Relaxed crystal structures

Th2Ga (I4/mcm), relaxed in PBE:
{"group": "I4/mcm", "cell": {"a": 7.537, "c": 5.865}, "sites": [["Th", "8h", 0.1588, 0.6588, 0], ["Ga", "4a", 0, 0, 0.25]]}

LaIr2Ga2 (P4/nmm), relaxed in PBE:
{"group": "P4/nmm", "origin": 2, "cell": {"a": 4.332, "c": 10.286}, "sites": [["La", "2c", 0.25, 0.25, 0.2608], ["Ga", "2a", 0.75, 0.25, 0], ["Ir", "2c", 0.25, 0.25, 0.8694], ["Ir", "2b", 0.75, 0.25, 0.5], ["Ga", "2c", 0.25, 0.25, 0.6245]]}

BaIr2Ga2 (P4/nmm), relaxed in PBE:
{"group": "P4/nmm", "origin": 2, "cell": {"a": 4.429, "c": 10.471}, "sites": [["Ba", "2c", 0.25, 0.25, 0.258], ["Ga", "2a", 0.75, 0.25, 0], ["Ir", "2c", 0.25, 0.25, 0.8763], ["Ir", "2b", 0.75, 0.25, 0.5], ["Ga", "2c", 0.25, 0.25, 0.6196]]}

BaIr2Ga2 (I4/mmm), relaxed in PBE:
{"group": "I4/mmm", "cell": {"a": 4.424, "c": 10.68}, "sites": [["Ba", "2a", 0, 0, 0], ["Ir", "4d", 0, 0.5, 0.25], ["Ga", "4e", 0, 0, 0.3602]]}

BaGa4 (I4/mmm), relaxed in PBE:
{"group": "I4/mmm", "cell": {"a": 4.63, "c": 10.768}, "sites": [["Ba", "2a", 0, 0, 0], ["Ga", "4d", 0, 0.5, 0.25], ["Ga", "4e", 0, 0, 0.3783]]}

CsIr2GaSi (I4mm), relaxed in PBE:
{"group": "I4mm", "cell": {"a": 4.266, "c": 13.969}, "sites": [["Cs", "2a", 0, 0, 0], ["Ir", "4b", 0, 0.5, 0.2416], ["Ga", "2a", 0, 0, 0.3292], ["Si", "2a", 0, 0, 0.6723]]}

KIr2GaSi (I4mm), relaxed in PBE:
{"group": "I4mm", "cell": {"a": 4.231, "c": 10.726}, "sites": [["K", "2a", 0, 0, 0], ["Ir", "4b", 0, 0.5, 0.2451], ["Ga", "2a", 0, 0, 0.3719], ["Si", "2a", 0, 0, 0.6455]]}

KLaIr4Ga4 (P4/mmm), relaxed in PBE:
{"group": "P4/mmm", "cell": {"a": 4.359, "c": 10.362}, "sites": [["La", "1a", 0, 0, 0], ["K", "1d", 0.5, 0.5, 0.5], ["Ir", "4i", 0, 0.5, 0.2383], ["Ga", "2g", 0, 0, 0.359], ["Ga", "2h", 0.5, 0.5, 0.1253]]}
